Relaxed structures from a DFT study of a regular O atom near the interface of amorphous HfO2 on amorphous In2O3

They can include metastable forms and reference structures, such as a clean host or a free molecule. Learned potentials proposed many of the starting structures, and made any amorphous part.

A reaction's end (HHf40In52O158, charge +1), relaxed in HSE06:
251
Lattice="11 0 0 0 11 0 0 0 26.2338" pbc="T T T"
O 10.883 9.513 0.009
Hf 7.727 8.114 0.229
O 9.547 7.16 0.279
O 5.803 9.431 0.324
O 0.027 4.554 0.421
Hf 5.662 5.465 0.363
In 1.845 5.662 0.493
O 3.948 6.407 0.508
In 9.856 0.251 0.639
O 1.068 0.874 0.58
O 7.76 0.867 0.753
O 2.74 3.67 1.015
O 2.713 9.714 1.089
In 4.168 8.294 1.29
In 5.759 0.34 1.417
In 0.782 2.924 1.467
O 3.815 1.278 1.614
O 6.659 7.02 1.61
O 8.684 9.33 1.669
In 10.766 8.293 1.842
O 9.945 1.96 1.944
O 1.552 7.194 2.026
In 7.99 2.834 2.068
O 5.61 4.597 2.156
In 2.13 0.175 2.442
O 6.156 2.021 2.644
In 4.225 3.08 2.697
O 1.027 4.734 2.954
O 0.231 10.155 3.045
O 8.329 4.647 3.18
O 1.4 1.954 3.335
O 4.262 7.586 3.283
O 5.725 10.234 3.291
In 6.599 5.923 3.443
In 7.564 9.244 3.352
In 10.228 5.364 3.71
In 2.432 6.41 3.725
O 10.155 7.49 3.779
In 10.35 1.41 3.978
O 8.312 1.937 4.115
O 3.495 4.534 4.195
O 7.23 7.595 4.442
O 2.711 10.515 4.474
In 6.415 0.961 4.572
O 4.395 2.067 4.613
In 1.583 3.615 4.726
O 10.449 3.397 4.828
In 4.287 9.056 4.79
In 0.804 9.422 4.916
O 8.013 10.392 5
O 2.299 7.969 5.227
In 8.323 3.621 5.436
O 6.437 5.074 5.417
O 1.236 5.577 5.607
In 8.956 7.558 5.63
O 10.839 0.425 5.748
O 9.259 5.534 5.725
In 4.844 3.771 5.798
In 3.284 0.917 6.002
O 5.193 10.784 6.133
O 6.721 2.454 6.175
O 1.82 2.455 6.452
O 10.446 8.835 6.481
O 4.7 7.993 6.579
In 9.107 10.528 6.707
In 2.631 6.684 6.955
In 10.735 5.047 7.111
In 6.03 6.385 7.137
H 1.306 10.738 7.147
O 4.203 5.248 7.216
O 7.63 7.877 7.205
O 4.247 2.382 7.394
O 9.59 3.176 7.445
O 2.214 10.693 7.469
In 0.192 1.779 7.57
In 6.031 1.371 7.786
In 5.775 9.366 7.85
O 1.574 4.927 8.146
O 7.483 10.806 8.082
O 10.309 0.036 8.391
In 2.978 3.529 8.536
O 10.152 6.566 8.457
O 7.278 5.176 8.62
O 1.754 7.58 8.575
In 0.228 8.925 8.67
O 4.704 10.964 8.92
In 8.227 7.152 9.13
O 5.937 7.678 9.092
O 1.518 2.048 9.318
In 8.661 3.498 9.369
O 6.604 2.398 9.528
In 2.649 0.231 9.588
O 9.456 8.878 9.748
In 0.818 5.947 9.806
O 10.5 4.252 9.897
In 8.643 10.816 10.026
O 4.017 4.14 10.183
In 6 4.475 10.154
O 1.367 9.835 10.335
O 9.29 1.787 10.6
In 5.605 0.814 10.741
O 6.638 9.998 10.812
In 0.356 2.838 11.111
In 5.622 7.981 11.147
O 7.881 7.287 11.211
O 3.639 1.011 11.264
O 7.799 4.243 11.287
O 3.523 7.401 11.274
O 0.393 7.153 11.435
O 1.642 4.774 11.53
O 5.703 5.876 11.701
In 9.629 8.254 11.873
In 1.938 8.567 11.887
In 3.638 5.401 11.98
O 8.95 10.271 12.113
O 6.668 1.228 12.431
In 8.257 2.576 12.423
In 7.629 5.84 12.742
O 1.108 1.739 12.753
O 10.202 3.671 12.825
In 3.161 2.12 12.939
In 0.196 5.506 12.993
O 4.397 3.701 13.119
In 7.041 10.291 13.142
O 5.77 8.671 13.156
O 0.15 9.013 13.312
O 9.463 6.746 13.423
O 3.076 9.079 13.537
In 10.139 10.768 13.737
O 9.249 1.601 14.007
O 7.169 3.463 14.158
O 3.967 6.091 14.171
O 1.464 4.103 14.285
Hf 0.144 2.661 14.546
O 3.677 0.985 14.575
O 6.699 5.99 14.577
O 0.79 6.519 14.749
Hf 4.483 8.11 14.72
O 8.768 9.329 14.677
Hf 5.372 4.317 14.812
In 2.225 10.454 14.787
O 6.883 0.34 15.115
O 0.498 0.566 15.118
Hf 10.448 7.983 15.186
Hf 2.414 5.53 15.532
Hf 7.928 2.218 15.612
O 9.667 3.612 15.646
O 1.169 8.904 15.733
O 6.173 8.418 15.795
O 3.567 3.869 15.92
O 3.836 9.772 16.066
Hf 4.913 0.627 16.197
O 5.886 2.604 16.255
O 9.198 6.514 16.271
O 3.318 7.229 16.324
Hf 7.122 6.828 16.448
Hf 8.046 10.062 16.5
O 9.137 0.805 16.557
O 0.909 2.457 16.572
O 5.682 5.348 16.705
O 9.998 9.315 16.907
Hf 9.379 4.719 17.279
Hf 0.088 0.815 17.408
O 1.737 5.075 17.379
Hf 2.256 8.572 17.378
O 8.019 3.224 17.471
O 6.24 10.724 17.472
O 3.64 1.175 17.618
Hf 2.561 3.146 17.645
O 7.782 8.37 17.758
O 1.476 10.444 17.911
Hf 6.227 3.984 18.007
O 0.654 7.502 18.107
O 7.629 5.608 18.242
O 4.389 3.438 18.562
O 10.602 4.459 18.777
Hf 9.918 8.62 18.832
O 8.473 10.376 18.817
O 1.489 1.71 18.944
O 10.071 1.573 19.039
Hf 6.561 9.684 19.131
O 3.172 9.081 19.182
Hf 2.913 0.18 19.38
Hf 1.198 5.842 19.351
O 5.824 7.856 19.38
O 2.126 3.916 19.641
O 3.123 6.309 19.562
O 9.023 7.206 19.908
O 4.965 10.742 19.917
Hf 0.232 2.947 20.137
O 6.122 4.463 20.084
Hf 7.13 6.399 20.214
O 10.487 9.916 20.257
Hf 8.948 0.591 20.438
Hf 4.086 3.672 20.531
Hf 4.011 7.699 20.494
O 7.213 1.8 20.623
O 0.464 7.44 20.613
O 3.66 1.708 20.801
O 7.191 10.243 21.065
O 0.273 4.914 21.177
O 1.92 10.764 21.216
O 8.417 5.133 21.289
O 9.6 2.464 21.354
Hf 5.634 0.778 21.543
O 5.461 6.664 21.484
Hf 0.837 9.103 21.722
Hf 9.894 6.53 21.836
Hf 7.434 3.497 21.854
O 1.098 2.478 21.998
O 3.195 4.715 21.989
O 7.793 7.577 22.022
O 2.767 8.098 22.023
O 5.37 2.852 22.154
O 9.332 0.112 22.389
O 10.009 8.511 22.636
O 4.269 10.936 22.744
Hf 2.492 1.084 22.814
Hf 8.049 9.55 22.897
Hf 1.323 4.45 23.005
O 6.438 4.801 23.192
O 0.7 6.478 23.153
Hf 10.243 1.78 23.29
Hf 6.42 6.829 23.361
O 6.793 0.326 23.54
O 8.216 2.782 23.531
Hf 4.43 4.403 23.635
O 6.151 8.856 23.639
O 0.842 0.604 23.838
O 3.008 2.827 23.83
O 1.142 9.045 23.816
O 9.303 6.245 23.92
O 4.51 6.455 23.917
O 10.775 3.644 24.005
Hf 2.599 7.326 23.981
O 2.491 5.227 24.513
Hf 5.03 10.317 24.548
Hf 10.474 7.867 24.679
O 8.587 8.985 24.798
O 3.168 0.46 24.872
O 3.502 8.93 24.931
O 9.38 1.127 25.033
Hf 7.456 1.763 25.118
In 9.452 4.713 25.335
O 6.875 6.577 25.373
O 5.014 3.878 25.517
Hf 1.756 10.156 25.515
O 5.516 1.107 25.62
O 1.268 7.344 25.588
In 3.579 2.249 25.894
O 7.879 3.607 26.231

A reaction's end (HHf40In52O158, charge +1), relaxed in HSE06:
251
Lattice="11 0 0 0 11 0 0 0 26.2338" pbc="T T T"
Hf 7.686 8.101 0.227
O 9.528 7.132 0.266
O 5.792 9.4 0.322
O 0.018 4.548 0.418
Hf 5.678 5.423 0.379
In 1.843 5.64 0.461
O 3.951 6.36 0.526
In 9.816 0.231 0.618
O 1.033 0.838 0.583
O 7.723 0.848 0.744
O 2.73 3.638 1.007
O 2.678 9.687 1.102
In 4.142 8.268 1.267
In 5.73 0.304 1.417
In 0.772 2.894 1.429
O 3.775 1.23 1.624
O 6.662 6.977 1.609
O 8.659 9.287 1.68
In 10.743 8.238 1.756
O 9.895 1.979 1.87
O 1.561 7.187 2.024
In 7.928 2.849 2.058
O 5.613 4.549 2.171
In 2.093 0.126 2.48
O 6.111 1.981 2.649
In 4.208 3.018 2.713
O 1.056 4.707 2.938
O 0.158 10.142 3.035
O 8.347 4.668 3.107
O 1.337 1.907 3.315
O 4.298 7.554 3.259
O 5.684 10.193 3.287
In 7.538 9.233 3.374
In 6.616 5.892 3.454
In 2.519 6.293 3.641
In 10.245 5.315 3.71
O 10.298 7.483 3.821
In 10.274 1.413 3.868
O 8.251 1.942 4.084
O 3.499 4.455 4.193
O 7.356 7.541 4.421
O 2.566 10.402 4.531
In 6.326 0.932 4.583
O 4.316 1.973 4.66
O 10.409 3.365 4.75
In 1.555 3.554 4.717
In 0.751 8.973 4.676
In 4.245 9.014 4.797
O 7.923 10.438 4.995
O 2.361 7.789 5.17
O 6.414 5.024 5.421
In 8.314 3.562 5.466
O 1.19 5.491 5.61
O 9.252 5.468 5.689
In 9.001 7.483 5.712
O 10.6 0.629 5.785
In 4.815 3.697 5.816
H 0.401 0.107 5.901
In 3.157 0.808 6.122
O 5.06 10.687 6.138
O 6.685 2.398 6.19
O 1.775 2.452 6.444
O 10.435 8.933 6.357
O 4.683 7.922 6.58
In 8.952 10.46 6.74
In 2.596 6.616 6.964
In 10.742 4.927 7.095
O 4.191 5.189 7.225
In 6.024 6.347 7.163
O 7.627 7.915 7.195
O 4.19 2.339 7.443
O 9.623 3.116 7.461
O 1.82 10.921 7.627
In 0.296 1.691 7.73
In 5.991 1.378 7.845
In 5.697 9.34 7.858
O 7.375 10.771 8.094
O 1.589 4.979 8.179
O 10.08 6.477 8.322
O 10.114 0.091 8.392
O 1.674 7.658 8.486
In 3.011 3.601 8.584
O 7.274 5.179 8.611
In 0.424 9.283 8.574
O 4.703 10.953 8.955
In 8.273 7.189 9.103
O 5.94 7.665 9.09
O 1.547 2.17 9.427
In 8.685 3.502 9.371
In 2.684 0.327 9.59
O 6.606 2.406 9.561
In 0.72 6.068 9.734
O 9.586 8.88 9.685
O 10.483 4.325 9.928
In 8.646 10.804 10.032
O 4.058 4.191 10.215
In 6.037 4.506 10.186
O 1.414 9.937 10.394
O 9.3 1.813 10.615
In 5.63 0.817 10.79
O 6.668 10.002 10.823
In 0.387 2.937 11.148
In 5.653 8.004 11.148
O 7.927 7.318 11.179
O 3.672 1.073 11.285
O 7.823 4.271 11.303
O 3.554 7.443 11.259
O 0.443 7.183 11.441
O 1.653 4.814 11.533
O 5.731 5.916 11.727
In 9.686 8.289 11.819
In 1.977 8.611 11.88
In 3.647 5.444 11.977
O 8.99 10.284 12.093
In 8.28 2.596 12.426
O 6.715 1.217 12.462
In 7.663 5.887 12.738
O 1.106 1.771 12.779
O 10.209 3.72 12.855
In 3.158 2.164 12.959
In 0.226 5.548 12.99
O 4.407 3.737 13.126
O 5.793 8.688 13.163
In 7.096 10.283 13.174
O 0.179 9.046 13.312
O 9.489 6.803 13.409
O 3.098 9.107 13.546
In 10.181 10.811 13.705
O 9.265 1.624 14.017
O 7.172 3.474 14.165
O 3.978 6.126 14.176
O 1.483 4.127 14.296
O 3.678 1.015 14.587
Hf 0.153 2.693 14.557
O 6.728 6.009 14.58
Hf 4.498 8.14 14.725
O 8.768 9.387 14.657
Hf 5.388 4.343 14.807
O 0.796 6.541 14.762
In 2.233 10.477 14.794
O 6.883 0.366 15.136
O 0.506 0.589 15.135
Hf 10.451 8.012 15.163
Hf 2.429 5.554 15.538
Hf 7.933 2.237 15.618
O 9.668 3.634 15.657
O 1.172 8.925 15.733
O 6.197 8.449 15.797
O 3.576 3.893 15.928
O 3.846 9.795 16.07
Hf 4.917 0.651 16.201
O 5.889 2.628 16.266
O 9.2 6.537 16.269
O 3.329 7.255 16.333
Hf 7.129 6.846 16.449
Hf 8.043 10.084 16.501
O 9.137 0.823 16.57
O 0.907 2.486 16.582
O 5.685 5.373 16.703
O 9.988 9.321 16.892
Hf 9.379 4.742 17.281
Hf 0.09 0.836 17.405
O 1.745 5.1 17.386
Hf 2.247 8.586 17.378
O 8.021 3.245 17.478
O 6.236 10.739 17.481
O 3.639 1.194 17.625
Hf 2.563 3.167 17.645
O 7.786 8.384 17.771
O 1.473 10.46 17.909
Hf 6.223 4.002 18.002
O 0.649 7.519 18.118
O 7.626 5.626 18.244
O 4.387 3.458 18.568
O 10.602 4.473 18.78
Hf 9.897 8.63 18.817
O 8.467 10.391 18.817
O 1.483 1.724 18.946
O 10.067 1.581 19.045
Hf 6.555 9.694 19.131
O 3.159 9.09 19.187
Hf 2.905 0.193 19.375
Hf 1.196 5.853 19.354
O 5.817 7.866 19.381
O 2.119 3.926 19.646
O 3.123 6.31 19.576
O 9.025 7.209 19.909
O 4.954 10.748 19.918
Hf 0.224 2.956 20.136
O 6.121 4.47 20.087
Hf 7.124 6.408 20.211
O 10.476 9.914 20.253
Hf 8.939 0.599 20.437
Hf 4.077 3.685 20.533
Hf 4.005 7.711 20.494
O 7.201 1.803 20.625
O 0.469 7.435 20.629
O 3.652 1.717 20.8
O 7.178 10.248 21.067
O 0.262 4.915 21.187
O 1.907 10.773 21.215
O 8.408 5.138 21.288
O 9.586 2.472 21.356
Hf 5.618 0.786 21.538
O 5.451 6.666 21.481
Hf 0.825 9.11 21.715
Hf 7.421 3.503 21.848
Hf 9.885 6.529 21.828
O 1.083 2.481 22.001
O 3.178 4.714 21.999
O 7.78 7.582 22.019
O 2.761 8.106 22.028
O 5.358 2.857 22.155
O 9.318 0.113 22.388
O 9.997 8.513 22.633
O 4.253 10.939 22.744
Hf 2.47 1.083 22.814
Hf 8.035 9.55 22.893
Hf 1.305 4.446 23.008
O 6.423 4.802 23.19
O 0.683 6.477 23.167
Hf 10.221 1.784 23.289
Hf 6.404 6.827 23.355
O 6.774 0.326 23.547
O 8.193 2.781 23.53
Hf 4.417 4.4 23.638
O 6.132 8.855 23.632
O 0.819 0.607 23.839
O 2.994 2.821 23.835
O 1.133 9.045 23.812
O 9.284 6.24 23.912
O 4.49 6.455 23.909
O 10.756 3.644 24.013
Hf 2.584 7.327 23.974
O 2.474 5.225 24.521
Hf 5.008 10.309 24.536
Hf 10.457 7.857 24.658
O 8.563 8.967 24.794
O 3.142 0.444 24.87
O 9.347 1.127 25.027
O 3.49 8.916 24.95
Hf 7.424 1.759 25.109
In 9.429 4.718 25.342
O 6.852 6.564 25.37
O 5.007 3.856 25.512
Hf 1.734 10.146 25.52
O 5.487 1.086 25.626
O 1.25 7.348 25.595
In 3.572 2.228 25.893
O 7.829 3.622 26.224
O 10.846 9.499 26.217
